Relaxed crystal structures

Zr3C2Sb2 (R-3m), relaxed in r2SCAN:
{"group": "R-3m", "cell": {"a": 3.36, "c": 42.311}, "sites": [["Zr", "3a", 0, 0, 0], ["Zr", "6c", 0, 0, 0.3947], ["Sb", "6c", 0, 0, 0.1188], ["C", "6c", 0, 0, 0.3002]]}

Zr3Sn2C2 (R-3m), relaxed in r2SCAN:
{"group": "R-3m", "cell": {"a": 3.384, "c": 37.482}, "sites": [["Zr", "3a", 0, 0, 0], ["Zr", "6c", 0, 0, 0.4016], ["Sn", "6c", 0, 0, 0.1332], ["C", "6c", 0, 0, 0.296]]}

Zr3Pb2C2 (R-3m), relaxed in r2SCAN:
{"group": "R-3m", "cell": {"a": 3.38, "c": 40.32}, "sites": [["Zr", "3a", 0, 0, 0], ["Zr", "6c", 0, 0, 0.397], ["Pb", "6c", 0, 0, 0.1288], ["C", "6c", 0, 0, 0.2984]]}

Zr3In2C2 (R-3m), relaxed in r2SCAN:
{"group": "R-3m", "cell": {"a": 3.369, "c": 38.211}, "sites": [["Zr", "3a", 0, 0, 0], ["Zr", "6c", 0, 0, 0.4001], ["In", "6c", 0, 0, 0.1333], ["C", "6c", 0, 0, 0.2962]]}

Zr3InC2Sb (R3m), relaxed in r2SCAN:
{"group": "R3m", "cell": {"a": 3.391, "c": 37.554}, "sites": [["Zr", "3a", 0, 0, 0], ["Zr", "3a", 0, 0, 0.4012], ["Zr", "3a", 0, 0, 0.5985], ["In", "3a", 0, 0, 0.1327], ["Sb", "3a", 0, 0, 0.8684], ["C", "3a", 0, 0, 0.296], ["C", "3a", 0, 0, 0.7041]]}

Zr3InC2Sb (R3m), relaxed in PBEsol:
{"group": "R3m", "cell": {"a": 3.357, "c": 37.269}, "sites": [["Zr", "3a", 0, 0, 0], ["Zr", "3a", 0, 0, 0.4011], ["Zr", "3a", 0, 0, 0.5985], ["In", "3a", 0, 0, 0.1329], ["Sb", "3a", 0, 0, 0.8682], ["C", "3a", 0, 0, 0.2961], ["C", "3a", 0, 0, 0.704]]}

Zr3InC2Bi (P2/m), relaxed in r2SCAN:
{"group": "P2/m", "cell": {"a": 5.868, "b": 3.418, "c": 13.029, "beta": 99.39}, "sites": [["Zr", "1a", 0, 0, 0], ["Zr", "1e", 0.5, 0.5, 0], ["Zr", "2m", 0.4046, 0, 0.1993], ["Zr", "2n", 0.9042, 0.5, 0.1973], ["C", "2m", 0.7057, 0, 0.1087], ["C", "2n", 0.2074, 0.5, 0.1095], ["In", "2m", 0.119, 0, 0.3942], ["Bi", "2n", 0.6489, 0.5, 0.3901]]}

Zr3InC2Bi (P21/m), relaxed in r2SCAN:
{"group": "P2_1/m", "cell": {"a": 5.877, "b": 3.371, "c": 13.404, "beta": 100.08}, "sites": [["Zr", "2e", 0.2496, 0.25, 0], ["Zr", "2e", 0.6591, 0.25, 0.1937], ["Zr", "2e", 0.8378, 0.25, 0.805], ["C", "2e", 0.9596, 0.25, 0.1073], ["C", "2e", 0.5411, 0.25, 0.8942], ["In", "2e", 0.4217, 0.25, 0.3973], ["Bi", "2e", 0.0923, 0.25, 0.6216]]}

Zr3GaC2Sb (R3m), relaxed in PBEsol:
{"group": "R3m", "cell": {"a": 3.334, "c": 36.192}, "sites": [["Zr", "3a", 0, 0, 0], ["Zr", "3a", 0, 0, 0.4036], ["Zr", "3a", 0, 0, 0.5961], ["Ga", "3a", 0, 0, 0.1318], ["Sb", "3a", 0, 0, 0.863], ["C", "3a", 0, 0, 0.2949], ["C", "3a", 0, 0, 0.7051]]}

Zr6Sn3C4 (P63/mmc), relaxed in r2SCAN:
{"group": "P6_3/mmc", "cell": {"a": 3.38, "c": 44.988}, "sites": [["Sn", "4f", "1/3", "2/3", 0.028], ["Zr", "4e", 0, 0, 0.0821], ["C", "4f", "2/3", "1/3", 0.1079], ["Zr", "4f", "1/3", "2/3", 0.1391], ["C", "4e", 0, 0, 0.1702], ["Zr", "4f", "2/3", "1/3", 0.1961], ["Sn", "2c", "1/3", "2/3", 0.25]]}

Zr3SnC2Sb (P21/m), relaxed in r2SCAN:
{"group": "P2_1/m", "cell": {"a": 5.808, "b": 3.383, "c": 13.271, "beta": 100.81}, "sites": [["Zr", "2e", 0.2504, 0.25, 0.0002], ["Zr", "2e", 0.6678, 0.25, 0.1986], ["Zr", "2e", 0.8328, 0.25, 0.8017], ["C", "2e", 0.963, 0.25, 0.1079], ["C", "2e", 0.5369, 0.25, 0.8928], ["Sn", "2e", 0.4229, 0.25, 0.3947], ["Sb", "2e", 0.0845, 0.25, 0.6221]]}

Zr3Tl2C2 (P63/mmc), relaxed in PBEsol:
{"group": "P6_3/mmc", "cell": {"a": 3.349, "c": 25.857}, "sites": [["Zr", "2a", 0, 0, 0], ["Zr", "4f", "1/3", "2/3", 0.0978], ["C", "4f", "2/3", "1/3", 0.0541], ["Tl", "4e", 0, 0, 0.1945]]}

Zr3PbSnC2 (P2/m), relaxed in r2SCAN:
{"group": "P2/m", "cell": {"a": 5.888, "b": 3.398, "c": 12.839, "beta": 98.77}, "sites": [["Zr", "1a", 0, 0, 0], ["Zr", "1e", 0.5, 0.5, 0], ["Zr", "2m", 0.3989, 0, 0.2006], ["Zr", "2n", 0.9014, 0.5, 0.2013], ["C", "2m", 0.7031, 0, 0.1104], ["C", "2n", 0.2035, 0.5, 0.1103], ["Sn", "2m", 0.1282, 0, 0.3934], ["Pb", "2n", 0.636, 0.5, 0.3987]]}

Zr9Pb2Sn2C6 (C2/m), relaxed in r2SCAN:
{"group": "C2/m", "cell": {"a": 65.597, "b": 3.389, "c": 5.871, "beta": 91.64}, "sites": [["Sn", "4i", 0.0208, 0, 0.1738], ["Pb", "4i", 0.5196, 0, 0.6789], ["Zr", "4i", 0.058, 0, 0.5205], ["Zr", "4i", 0.5579, 0, 0.0227], ["C", "4i", 0.0755, 0, 0.8602], ["C", "4i", 0.5756, 0, 0.3606], ["Zr", "4i", 0.097, 0, 0.2001], ["Zr", "4i", 0.5969, 0, 0.7012], ["C", "4i", 0.1182, 0, 0.5409], ["C", "4i", 0.6183, 0, 0.0407], ["Zr", "4i", 0.136, 0, 0.8785], ["Zr", "4i", 0.6358, 0, 0.3806], ["Pb", "4i", 0.1734, 0, 0.2269], ["Sn", "4i", 0.6734, 0, 0.7238], ["Zr", "4i", 0.211, 0, 0.9031], ["Zr", "4i", 0.7112, 0, 0.4055], ["C", "4i", 0.2287, 0, 0.5767], ["C", "4i", 0.7286, 0, 0.0765], ["Zr", "4i", 0.25, 0, 0.2494]]}

Zr3Pb2C2 (P-3m1), relaxed in r2SCAN:
{"group": "P-3m1", "cell": {"a": 3.385, "c": 13.37}, "sites": [["Zr", "1a", 0, 0, 0], ["Zr", "2d", "1/3", "2/3", 0.1915], ["C", "2d", "2/3", "1/3", 0.1051], ["Pb", "2c", 0, 0, 0.3817]]}

Zr6Pb3C4 (P-6m2), relaxed in r2SCAN:
{"group": "P-6m2", "cell": {"a": 3.388, "c": 23.451}, "sites": [["Pb", "1a", 0, 0, 0], ["Zr", "2h", "1/3", "2/3", 0.1064], ["C", "2i", "2/3", "1/3", 0.1553], ["Zr", "2g", 0, 0, 0.2153], ["C", "2h", "1/3", "2/3", 0.275], ["Zr", "2i", "2/3", "1/3", 0.3243], ["Pb", "2g", 0, 0, 0.4327]]}

Zr6Pb3C4 (P-6m2), relaxed in PBEsol:
{"group": "P-6m2", "cell": {"a": 3.356, "c": 23.247}, "sites": [["Pb", "1a", 0, 0, 0], ["Zr", "2h", "1/3", "2/3", 0.1072], ["C", "2i", "2/3", "1/3", 0.1565], ["Zr", "2g", 0, 0, 0.2161], ["C", "2h", "1/3", "2/3", 0.2758], ["Zr", "2i", "2/3", "1/3", 0.3252], ["Pb", "2g", 0, 0, 0.4334]]}

Zr6Pb3C4 (P-6m2), relaxed in r2SCAN:
{"group": "P-6m2", "cell": {"a": 3.393, "c": 46.726}, "sites": [["Pb", "1a", 0, 0, 0], ["Zr", "2h", "1/3", "2/3", 0.0537], ["C", "2i", "2/3", "1/3", 0.0781], ["Zr", "2g", 0, 0, 0.1081], ["C", "2h", "1/3", "2/3", 0.1382], ["Zr", "2i", "2/3", "1/3", 0.1626], ["Pb", "2g", 0, 0, 0.2163], ["Zr", "2i", "2/3", "1/3", 0.27], ["C", "2h", "1/3", "2/3", 0.2945], ["Zr", "2g", 0, 0, 0.3245], ["C", "2i", "2/3", "1/3", 0.3547], ["Zr", "2h", "1/3", "2/3", 0.3791], ["Pb", "2g", 0, 0, 0.4351], ["Pb", "1f", "2/3", "1/3", 0.5]]}

Zr6Pb3C4 (R3m), relaxed in r2SCAN:
{"group": "R3m", "cell": {"a": 3.384, "c": 70.407}, "sites": [["Pb", "3a", 0, 0, 0], ["Zr", "3a", 0, 0, 0.3689], ["C", "3a", 0, 0, 0.7196], ["Zr", "3a", 0, 0, 0.0708], ["Pb", "3a", 0, 0, 0.4399], ["Pb", "3a", 0, 0, 0.4844], ["Zr", "3a", 0, 0, 0.187], ["C", "3a", 0, 0, 0.8699], ["Zr", "3a", 0, 0, 0.5574], ["C", "3a", 0, 0, 0.2425], ["Zr", "3a", 0, 0, 0.9276], ["C", "3a", 0, 0, 0.6151], ["Zr", "3a", 0, 0, 0.298]]}
